Relaxed point defects in VGe2 (P6222)

Each is one defect in a periodic cell, named by the atoms that it adds and removes. Nearby atoms may have rearranged, and its site needn't be the most stable one. Unless it was free, the lattice is the bulk crystal's, which may come from another functional.

Ga in place of one V atom (GaGe48V23), relaxed in PBEsol:
72
Lattice="4.749 8.2255 0 4.749 -8.2255 0 0 0 -13.0988" pbc="T T T"
Ge 4.703 -6.795 -13.092
V 4.752 -4.111 -13.097
Ge 4.8 -1.427 -13.092
Ge 7.127 2.741 -13.097
Ge 2.378 2.849 -13.097
V 4.752 4.115 -13.097
Ge 3.564 -4.798 -10.904
Ge 5.942 -3.424 -10.904
V 3.547 -2.055 -10.903
Ge 5.937 -0.685 -10.904
Ge 8.317 0.688 -10.905
V 1.209 2.057 -10.904
V 5.922 2.051 -10.905
Ge 3.568 3.434 -10.895
Ge 5.937 4.795 -10.895
V 3.584 6.178 -10.907
Ge 1.193 -0.716 -10.829
Ge 3.566 0.719 -10.828
V 3.565 -6.172 -8.728
Ge 5.939 -4.796 -8.726
Ge 3.567 -3.427 -8.726
V 5.941 -2.051 -8.728
Ge 3.563 -0.703 -8.709
Ge 8.317 -0.687 -8.725
Ge 1.194 0.705 -8.71
Ge 5.938 0.69 -8.724
V 3.571 2.079 -8.694
Ge 5.939 3.423 -8.721
Ge 3.567 4.806 -8.721
V 5.935 6.15 -8.693
Ge 4.748 -6.852 -6.551
V 4.753 -4.111 -6.553
Ge 4.758 -1.37 -6.551
Ge 2.378 -2.753 -6.548
Ge 7.127 -2.739 -6.548
V 2.378 0.002 -6.548
V 7.128 0.002 -6.548
Ge 4.758 1.373 -6.545
Ge 7.127 2.743 -6.548
Ge 2.378 2.757 -6.548
V 4.753 4.114 -6.543
Ge 4.748 6.856 -6.545
V 5.935 -6.146 -4.403
Ge 3.567 -4.802 -4.375
Ge 5.939 -3.419 -4.375
V 3.571 -2.075 -4.403
Ge 1.193 -0.702 -4.387
Ge 5.938 -0.687 -4.372
Ge 3.563 0.705 -4.386
Ge 8.316 0.691 -4.372
V 5.94 2.055 -4.368
Ge 3.566 3.43 -4.37
Ge 5.939 4.799 -4.371
V 3.565 6.175 -4.369
Ge 3.563 -0.716 -2.266
Ge 1.19 0.72 -2.268
V 3.583 -6.174 -2.19
Ge 5.936 -4.791 -2.202
Ge 3.567 -3.43 -2.202
V 1.209 -2.054 -2.193
V 5.92 -2.047 -2.19
Ge 8.316 -0.685 -2.192
Ge 5.935 0.689 -2.192
V 3.546 2.059 -2.193
Ge 5.941 3.428 -2.192
Ge 3.564 4.802 -2.193
Ge 2.378 -2.842 0.001
Ge 7.127 -2.735 0.001
Ga 2.379 0.008 0.001
V 7.126 0.002 0.001
Ge 4.801 1.432 -0.004
Ge 4.705 6.8 -0.005

Ga in place of one Ge atom (GaGe47V24), relaxed in PBEsol:
72
Lattice="4.749 8.2255 0 4.749 -8.2255 0 0 0 -13.0988" pbc="T T T"
Ge 7.128 -2.748 -13.096
Ge 2.339 2.717 -13.089
Ge 3.574 -4.806 -10.922
Ge 5.94 -3.425 -10.911
V 3.561 -2.058 -10.918
Ge 1.189 -0.68 -10.922
Ge 5.944 -0.684 -10.913
Ge 3.568 0.685 -10.914
Ge 8.331 0.69 -10.94
V 1.204 2.059 -10.875
V 5.94 2.058 -10.92
Ge 3.558 3.427 -10.92
Ge 5.941 4.795 -10.919
V 3.568 6.164 -10.912
V 3.565 -6.17 -8.733
Ge 5.938 -4.793 -8.723
Ge 3.56 -3.43 -8.736
V 1.188 -2.059 -8.734
V 5.939 -2.053 -8.731
Ge 3.564 -0.687 -8.732
Ge 8.313 -0.678 -8.741
Ge 1.189 0.679 -8.726
Ge 5.938 0.687 -8.735
V 3.56 2.057 -8.732
Ge 5.938 3.429 -8.735
Ge 3.565 4.798 -8.732
Ge 2.373 -2.741 -6.55
V 7.123 -0.001 -6.552
Ge 7.122 2.741 -6.552
Ge 4.749 -6.854 -6.549
V 4.749 -4.112 -6.549
Ge 7.125 -2.741 -6.548
Ge 4.749 -1.372 -6.549
V 2.376 -0.001 -6.546
Ge 4.749 1.368 -6.549
Ge 2.376 2.741 -6.546
V 4.749 4.111 -6.549
Ge 4.749 6.856 -6.549
V 5.933 -6.17 -4.366
Ge 3.56 -4.793 -4.375
Ge 5.938 -3.43 -4.363
V 3.559 -2.053 -4.367
Ge 1.185 -0.678 -4.358
Ge 5.934 -0.687 -4.366
Ge 3.56 0.687 -4.364
Ge 8.309 0.679 -4.373
V 5.938 2.057 -4.367
Ge 3.56 3.429 -4.363
Ge 5.933 4.798 -4.367
V 3.561 6.167 -4.365
Ge 5.924 -4.806 -2.177
Ge 3.558 -3.425 -2.188
V 5.937 -2.058 -2.181
Ge 3.554 -0.684 -2.186
Ge 8.309 -0.68 -2.177
Ge 1.167 0.69 -2.159
Ge 5.93 0.685 -2.185
V 3.559 2.058 -2.179
V 8.294 2.059 -2.224
Ge 5.94 3.427 -2.179
Ge 3.557 4.795 -2.18
V 5.93 6.164 -2.187
Ga 4.749 -6.84 0
V 4.749 -4.076 0
Ge 2.37 -2.748 -0.002
Ge 4.749 -1.366 0
V 2.395 -0.015 -0.001
V 7.103 -0.015 0.001
Ge 4.749 1.379 0
Ge 7.159 2.717 -0.009
V 4.749 4.112 0
Ge 4.749 6.878 0
